Relaxed structures from a DFT study of interstitial O in a stack of amorphous HfO2 between Ti3AlC(001) electrodes

They can include metastable forms and reference structures, such as a clean host or a free molecule. Learned potentials proposed many of the starting structures, and made any amorphous part.

A periodic cell (Al24C16Hf63O127Ti56, net moment 1.5 μB), relaxed in r2SCAN:
286
Lattice="11.7866 0 0 0 11.7866 0 0.6227 -0.4848 26.7096" pbc="T T T"
Al 4.354 2.114 0.034
Ti 1.754 8.114 0.004
Al 7.429 11.088 0.01
Al 10.252 2.41 0.072
Al 1.611 10.885 0.083
Al 4.514 7.995 0.155
Al 7.357 5.191 0.252
Ti 0.049 6.648 1.818
Ti 8.921 9.601 1.774
Ti 5.947 0.708 1.927
Ti 8.94 0.821 1.917
Ti 2.976 3.671 1.86
Ti 11.827 3.691 1.932
C 1.533 2.193 1.986
C 7.393 2.217 1.992
C 4.468 5.128 2.04
C 10.353 5.183 1.975
Ti 2.962 6.555 2.029
Ti 8.959 6.712 1.954
C 7.445 8.111 1.971
Ti 0.069 9.574 1.971
Ti 5.98 9.578 1.992
C 4.468 11.015 1.993
C 10.376 11.061 1.99
Ti 2.998 0.695 2.057
Ti 5.906 3.635 2.101
Ti 8.862 3.726 2.146
C 1.531 8.083 2.074
Ti 0.091 0.707 2.189
Ti 5.962 6.621 2.204
Ti 3.048 9.505 2.172
Ti 7.391 2.072 4.093
Al 4.478 2.17 4.098
Al 10.36 2.221 4.089
Ti 1.595 2.322 4.061
Ti 4.343 5.035 4.116
Al 1.519 5.124 4.091
Al 7.444 5.133 4.093
Ti 10.519 5.239 4.062
Ti 1.439 7.941 4.118
Al 4.49 8.077 4.098
Al 10.387 8.121 4.055
Ti 7.526 8.26 4.053
Al 1.534 11.017 4.107
Ti 10.239 11 4.08
Ti 4.618 11.078 4.103
Al 7.436 11.062 4.08
Ti 5.965 6.604 5.973
Ti 8.924 6.654 6.042
Ti 3.053 9.524 6.05
Ti 3.017 0.721 6.128
Ti 11.794 0.785 6.078
C 1.536 2.197 6.095
Ti 8.951 3.639 6.116
C 10.384 5.167 6.119
C 7.416 8.095 6.123
Ti 11.83 9.559 6.123
C 7.426 2.195 6.176
Ti 5.951 3.639 6.159
C 4.494 5.124 6.21
Ti 2.991 6.557 6.182
C 1.546 8.09 6.187
Ti 5.985 9.595 6.246
C 4.475 11.02 6.207
C 10.37 11.061 6.155
Ti 5.95 0.715 6.313
Ti 8.872 0.715 6.344
Ti 3.075 3.597 6.332
Ti 11.889 3.713 6.286
Ti 8.854 9.613 6.297
Ti 11.876 6.614 6.364
Al 7.453 5.201 7.946
Al 4.573 7.933 7.99
Al 1.505 11.071 7.953
Ti 1.535 2.097 8.148
Al 1.685 5.127 8.108
Al 10.31 8.088 8.051
Al 4.452 2.023 8.194
Al 10.401 2.239 8.194
Ti 10.176 5.225 8.176
Ti 7.433 7.907 8.208
Ti 1.794 8.428 8.204
Al 7.337 11.098 8.24
Ti 7.43 2.412 8.262
Ti 4.837 5.067 8.317
Ti 4.258 10.936 8.333
Ti 10.415 10.91 8.261
O 4.167 1.12 9.88
O 1.646 5.311 9.936
O 10.615 2.553 10.021
O 10.713 5.271 10.026
Hf 11.915 6.924 9.994
O 6.732 11.173 9.957
O 1.365 2.313 10.058
O 7.425 8.105 10.243
O 4.215 10.075 10.158
O 10.25 10.783 10.221
O 7.354 2.393 10.25
Hf 3.413 6.533 10.323
O 1.911 8.054 10.536
O 4.803 4.968 10.638
Hf 0.263 3.943 10.849
Hf 9.348 8.966 10.807
O 1.443 11.584 10.8
Hf 11.327 0.656 10.884
Hf 6.602 6.153 10.855
Hf 6 1.013 11.026
Hf 5.954 9.528 11.113
O 5.025 7.541 11.17
Hf 2.514 9.943 11.215
Hf 2.746 1.585 11.406
O 8.318 5.199 11.428
O 10.97 7.992 11.458
Hf 8.687 3.077 11.702
O 9.63 1.315 11.853
O 0.335 5.898 11.98
O 8.152 10.107 12.041
O 4.6 2.403 12.069
O 2.24 3.574 12.143
O 5.474 11.199 12.203
O 10.564 3.916 12.335
O 0.854 1.574 12.508
O 8.725 7.61 12.501
O 7.256 1.13 12.638
Hf 10.01 5.995 12.585
O 3.151 6.281 12.631
O 3.01 -0.067 12.687
O 3.778 9.219 12.732
O 11.068 11.363 12.688
Hf 4.21 4.267 12.78
O 1.185 9.524 12.843
O 6.252 8.641 12.939
O 5.809 5.675 13.007
Hf 9.046 -0.153 13.079
Hf 0.958 7.51 13.069
O 7.578 3.513 13.281
Hf 4.654 7.513 13.509
Hf 1.098 11.482 13.615
Hf 1.099 3.091 13.968
Hf 7.94 8.712 13.985
Hf 4.583 10.828 14
O 11.072 7.174 14.094
O 9.598 9.949 14.268
O 9.17 5.494 14.399
Hf 6.83 1.906 14.502
O 5.397 3.544 14.613
O 2.98 3.968 14.569
O 0.706 5.048 14.567
O 6.887 10.576 14.561
O 4.864 0.992 14.722
O 8.766 1.052 14.67
O 11.322 2.245 14.702
Hf 7.092 5.024 14.659
O 1.976 7.63 14.82
O 2.071 1.522 15.025
O 6.913 7.191 14.989
O 2.705 10.725 15.104
O 4.668 8.995 15.163
O 4.29 6.556 15.394
O 11.979 11.148 15.363
O 7.832 3.287 15.749
Hf 2.381 5.715 15.739
Hf 3.831 2.468 15.771
Hf 10.872 5.815 15.815
Hf 10.63 9.786 15.986
Hf 10.048 1.861 16.08
Hf 2.817 8.959 16.148
O 8.635 8.939 16.323
O 6.77 0.887 16.428
Hf 7.614 10.84 16.423
O 10.283 3.906 16.519
O 9.581 11.467 16.571
O 6.576 5.222 16.735
Hf 5.771 7.569 16.688
O 11.14 7.814 16.72
Hf 1.54 0.211 16.927
O 0.815 5.206 17.017
O 3.415 4.472 17.067
O 9.278 6.174 17.102
O 6.227 9.665 17.251
O 1.325 9.894 17.275
O 11.499 0.954 17.386
O 2.327 2.23 17.434
Hf 8.506 4.31 17.416
O 2.105 7.348 17.399
O 4.971 2.457 17.532
O 3.747 -0.114 17.577
O 4.041 8.792 17.827
O 8.92 1.991 17.898
O 4.803 6.483 18.072
Hf 9.156 7.957 18.124
O 7.18 7.386 18.245
O 10.438 9.743 18.166
Hf 6.908 1.51 18.304
Hf 5.176 4.497 18.269
Hf 0.483 8.391 18.422
O 7.865 -0.314 18.494
Hf 1.777 4.12 18.478
Hf 9.949 0.07 18.649
O 7.012 3.522 18.704
Hf 4.996 10.407 18.679
Hf 3.502 1.448 19.028
O 1.82 0.155 19.1
Hf 3.338 7.321 19.241
O 8.972 4.851 19.339
O 5.437 0.552 19.497
O 10.732 7.292 19.513
O 12.02 4.593 19.606
O 3.273 5.213 19.616
O 10.645 1.556 19.859
O 2.093 2.767 19.939
O 1.508 7.529 19.942
O 8.487 8.529 20.001
O 4.765 3.046 20.07
O 6.015 5.332 20.098
O 12.222 9.748 20.079
Hf 6.726 7.373 20.232
O 6.193 9.549 20.169
O 3.607 9.902 20.229
Hf 10.555 5.398 20.438
O 7.579 1.903 20.733
Hf 7.606 4.043 20.663
O 4.691 7.55 20.741
O 9.317 11.35 20.688
Hf 1.886 10.983 20.877
O 3.438 0.887 21.099
Hf 9.558 1.476 21.368
O 8.033 6.098 21.401
Hf 8.021 9.972 21.369
Hf 5.355 1.541 21.52
Hf 4.421 4.793 21.459
Hf 11.601 8.375 21.493
O 9.546 3.66 21.586
O 0.81 0.698 21.759
Hf 1.796 2.444 21.868
Hf 4.837 9.423 21.906
O 11.176 6.293 22.101
O 6.157 11.281 22.071
O 6.197 3.489 22.204
O 6.826 8.361 22.262
O 9.796 8.884 22.279
O 3.616 3.179 22.455
O 12.303 3.836 22.638
O 2.967 5.654 22.586
O 1.33 7.697 22.569
O 0.649 10.086 22.634
O 3.215 10.534 22.724
O 5.604 5.963 22.837
O 10.575 1.626 23.128
Hf 7.451 6.599 23.271
O 8.325 10.672 23.316
Hf 1.021 5.821 23.436
O 4.016 8.23 23.369
O 5.082 1.346 23.605
Hf 10.343 3.695 23.617
Hf 12.089 0.188 23.733
O 8.353 4.656 23.717
O 2.144 1.503 23.808
Hf 2.098 9.007 23.864
Hf 6.851 -0.086 24.157
Hf 6.79 3.523 24.241
Hf 4.071 6.369 24.256
Hf 9.654 9.228 24.294
Hf 3.658 -0.005 24.528
O 7.688 1.766 24.497
Hf 3.471 2.983 24.643
O 5.261 10.521 24.581
O 4.942 4.4 24.672
O 11.268 5.151 24.672
O 8.356 7.68 24.675
O 10.726 10.864 24.688
O 2.156 7.106 24.803
O 11.279 8.129 24.765
O 2.243 4.587 24.854
O 1.792 10.862 24.912
O 10.063 2.966 25.463
O 11.97 1.028 25.642
Al 11.163 7.719 26.541
Ti 8.144 1.925 26.596
Ti 10.84 4.628 26.582
Ti 7.874 7.506 26.591
Ti 5.181 10.331 26.61
Ti 11.127 10.982 26.641
Ti 1.828 1.519 26.653
Al 2.077 4.611 26.698
Ti 5.342 4.728 26.679

A periodic cell (Al24C16Hf63O127Ti56), relaxed in HSE06:
286
Lattice="11.7866 0 0 0 11.7866 0 0.6227 -0.4848 26.7096" pbc="T T T"
Ti 1.162 1.983 0.008
Al 1.453 5.09 0.049
Ti 4.711 5.235 0.019
Ti 1.767 8.139 0.043
Al 7.43 11.106 0.04
Al 4.329 2.16 0.089
Al 10.209 2.43 0.07
Al 1.626 10.856 0.089
Al 7.359 5.163 0.272
Al 4.51 8.002 0.255
Ti 11.819 6.661 1.833
Ti 8.916 9.604 1.773
Ti 5.918 0.716 1.942
Ti 8.926 0.832 1.942
Ti 2.953 3.682 1.895
C 1.511 2.204 2.026
Ti 11.806 3.69 1.957
C 10.336 5.185 1.977
Ti 8.959 6.72 1.952
C 7.441 8.113 1.984
Ti 0.069 9.587 1.994
Ti 5.978 9.594 2.022
C 4.449 11.018 2.026
C 10.36 11.064 2
Ti 2.975 0.702 2.098
C 7.378 2.221 2.065
Ti 8.849 3.726 2.141
C 4.457 5.134 2.07
Ti 2.948 6.56 2.081
C 1.52 8.082 2.1
Ti 0.077 0.705 2.22
Ti 5.894 3.644 2.152
Ti 5.965 6.621 2.239
Ti 3.03 9.516 2.237
Ti 7.527 8.276 4.05
Ti 7.368 2.068 4.129
Al 4.464 2.181 4.118
Al 10.34 2.229 4.097
Ti 1.59 2.331 4.083
Ti 4.316 5.037 4.127
Al 1.491 5.123 4.104
Al 7.445 5.129 4.1
Ti 10.501 5.253 4.062
Ti 1.409 7.932 4.13
Al 4.484 8.084 4.107
Al 10.374 8.127 4.057
Al 1.504 11.033 4.121
Ti 10.222 10.997 4.087
Ti 4.621 11.111 4.115
Al 7.424 11.07 4.093
Ti 5.949 6.613 5.946
Ti 8.901 6.655 6.034
Ti 3.033 9.539 6.022
Ti 3.001 0.738 6.126
Ti 11.771 0.806 6.071
C 1.521 2.209 6.1
Ti 8.941 3.636 6.125
C 10.365 5.185 6.113
C 7.395 8.107 6.1
Ti 11.815 9.577 6.124
C 10.351 11.075 6.147
C 7.404 2.203 6.194
Ti 5.934 3.65 6.158
C 4.476 5.137 6.204
Ti 2.963 6.562 6.166
C 1.531 8.109 6.184
Ti 5.97 9.612 6.234
C 4.451 11.03 6.204
Ti 5.932 0.722 6.327
Ti 8.855 0.73 6.35
Ti 3.066 3.602 6.347
Ti 11.86 3.715 6.29
Ti 8.834 9.628 6.297
Ti 11.868 6.615 6.371
Al 7.439 5.211 7.915
Al 1.484 11.098 7.931
Al 4.547 7.932 7.951
Al 10.283 8.097 8.008
Ti 1.512 2.116 8.138
Al 1.673 5.137 8.077
Al 4.421 2.022 8.196
Al 10.386 2.255 8.194
Ti 10.172 5.233 8.165
Ti 7.404 7.916 8.163
Ti 1.785 8.473 8.178
Ti 10.394 10.93 8.243
Al 7.314 11.102 8.227
Ti 7.403 2.419 8.267
Ti 4.826 5.041 8.288
Ti 4.228 10.944 8.312
O 4.111 1.108 9.884
O 1.633 5.329 9.899
Hf 11.92 6.941 9.932
O 6.673 11.186 9.93
O 1.344 2.323 10.039
O 10.585 2.583 10.041
O 10.688 5.302 10.024
O 4.141 10.061 10.118
O 7.329 2.382 10.239
Hf 3.396 6.566 10.233
O 7.383 8.106 10.184
O 10.212 10.793 10.193
O 1.869 8.079 10.525
O 4.761 4.979 10.59
Hf 9.277 8.974 10.739
Hf 0.28 3.973 10.836
Hf 6.541 6.149 10.796
O 1.385 11.586 10.799
Hf 11.274 0.669 10.893
Hf 5.947 1.019 11.024
Hf 5.897 9.53 11.039
O 4.998 7.54 11.117
Hf 2.471 9.95 11.232
O 10.847 7.92 11.35
Hf 2.686 1.577 11.408
O 8.279 5.236 11.383
Hf 8.739 3.151 11.609
O 9.543 1.321 11.83
O 0.367 5.926 11.95
O 8.103 10.102 11.998
O 4.517 2.415 12.055
O 2.149 3.591 12.133
O 5.365 11.168 12.146
O 10.571 3.984 12.314
Hf 10.037 6.09 12.436
O 0.797 1.579 12.498
O 8.671 7.635 12.458
O 3.117 6.309 12.634
O 2.936 -0.101 12.695
O 7.138 1.039 12.658
O 11.018 11.387 12.692
Hf 4.122 4.286 12.765
O 3.68 9.158 12.751
O 6.181 8.685 12.876
O 1.121 9.512 12.851
Hf 8.973 -0.158 13.039
O 5.744 5.657 12.986
Hf 1.095 7.48 13.076
O 7.637 3.458 13.225
Hf 4.655 7.513 13.533
Hf 1.042 11.492 13.617
Hf 7.864 8.737 13.917
Hf 1.04 3.09 13.993
O 11.082 7.155 13.978
Hf 4.553 10.823 13.99
O 9.154 5.551 14.343
O 9.536 9.953 14.255
Hf 6.793 1.881 14.476
O 2.945 3.955 14.526
O 6.86 10.576 14.543
O 8.695 1 14.635
O 5.437 3.528 14.571
Hf 7.09 5.003 14.557
O 4.858 0.968 14.725
O 11.217 2.279 14.676
O 0.633 5.009 14.815
O 2.034 1.513 14.922
O 6.809 7.215 14.871
O 1.887 7.538 14.88
O 4.677 9.03 15.118
O 2.715 10.686 15.185
O 12.005 11.108 15.412
O 4.174 6.7 15.51
Hf 10.707 5.885 15.64
O 7.957 3.245 15.71
Hf 3.814 2.486 15.78
Hf 10.609 9.763 15.947
Hf 9.872 1.954 16.001
Hf 2.346 5.527 16.037
Hf 2.888 8.772 16.127
O 8.641 8.953 16.336
O 6.793 0.898 16.438
Hf 7.615 10.842 16.401
O 9.626 -0.27 16.542
O 10.297 3.954 16.619
O 6.71 5.306 16.566
Hf 5.803 7.461 16.708
O 11.153 7.808 16.666
Hf 1.697 0.021 16.849
O 3.751 4.302 16.862
O 9.268 6.227 17.08
O 6.24 9.637 17.221
O 11.562 1.212 17.347
O 2.375 1.973 17.339
O 1.17 4.482 17.25
O 1.444 9.754 17.287
Hf 8.426 4.398 17.393
O 2.069 7.141 17.446
O 3.763 -0.251 17.616
O 4.952 2.305 17.618
O 8.927 1.96 17.938
O 4.075 8.635 17.859
O 4.857 6.334 18.09
Hf 9.168 7.986 18.122
O 10.495 9.771 18.115
Hf 6.898 1.482 18.339
O 7.201 7.373 18.287
Hf 0.596 2.972 18.351
Hf 5.006 4.353 18.447
Hf 0.517 8.344 18.432
O 7.903 11.443 18.463
Hf 9.957 0.107 18.576
O 6.958 3.533 18.662
Hf 5.002 10.305 18.678
Hf 3.511 1.395 19.002
O 1.793 0.097 19.071
O 8.896 4.886 19.318
Hf 3.355 7.103 19.289
O 5.451 0.478 19.527
O 10.751 7.284 19.458
O 11.68 4.313 19.627
O 10.815 1.636 19.755
O 2 2.695 19.808
O 3.524 5.167 19.843
O 1.534 7.499 19.973
O 8.542 8.546 20.005
O 4.802 2.966 20.13
O 0.474 9.705 20.088
O 6.1 5.32 20.221
O 6.256 9.551 20.183
Hf 6.78 7.364 20.27
O 3.645 9.96 20.278
Hf 10.466 5.461 20.444
O 9.379 -0.359 20.635
O 7.66 1.901 20.687
Hf 7.621 4.016 20.657
O 4.737 7.59 20.725
Hf 1.9 10.976 20.88
O 3.414 0.901 21.1
Hf 9.686 1.548 21.29
O 8.181 6.11 21.423
Hf 8.086 9.998 21.355
Hf 5.36 1.483 21.538
Hf 11.685 8.368 21.532
O 9.56 3.67 21.575
Hf 4.526 4.775 21.584
O 0.816 0.713 21.756
Hf 1.854 2.448 21.804
Hf 4.885 9.43 21.888
O 11.268 6.29 22.08
O 6.189 11.265 22.093
O 6.25 3.432 22.249
O 6.913 8.363 22.25
O 9.859 8.908 22.291
O 3.624 3.169 22.487
O 1.402 7.704 22.63
O 0.715 10.093 22.64
O 0.597 3.84 22.661
O 3.087 5.669 22.713
O 3.278 10.543 22.771
O 5.734 5.984 22.928
O 10.578 1.655 23.095
Hf 7.579 6.605 23.283
O 8.361 10.692 23.305
O 4.104 8.266 23.403
Hf 1.095 5.821 23.472
O 5.113 1.3 23.611
Hf 10.423 3.743 23.601
Hf 12.127 0.216 23.746
O 8.403 4.656 23.749
O 2.169 1.503 23.783
Hf 2.171 9.033 23.91
Hf 6.89 -0.077 24.179
Hf 6.815 3.564 24.296
Hf 4.173 6.445 24.313
Hf 9.685 9.265 24.305
Hf 3.678 0.012 24.533
O 7.659 1.786 24.618
Hf 3.422 3.018 24.691
O 4.937 4.41 24.702
O 11.296 5.232 24.665
O 8.37 7.731 24.72
O 5.303 10.581 24.684
O 10.761 10.887 24.71
O 11.279 8.154 24.799
O 2.185 4.568 24.923
O 2.239 7.123 24.85
O 1.805 10.906 24.907
O 10.247 3.048 25.43
O 11.974 1.032 25.673
Ti 10.891 4.653 26.578
Ti 7.863 7.507 26.617
Al 11.164 7.722 26.559
Ti 7.989 1.837 26.7
Ti 5.136 10.312 26.664
Ti 11.117 11.001 26.668
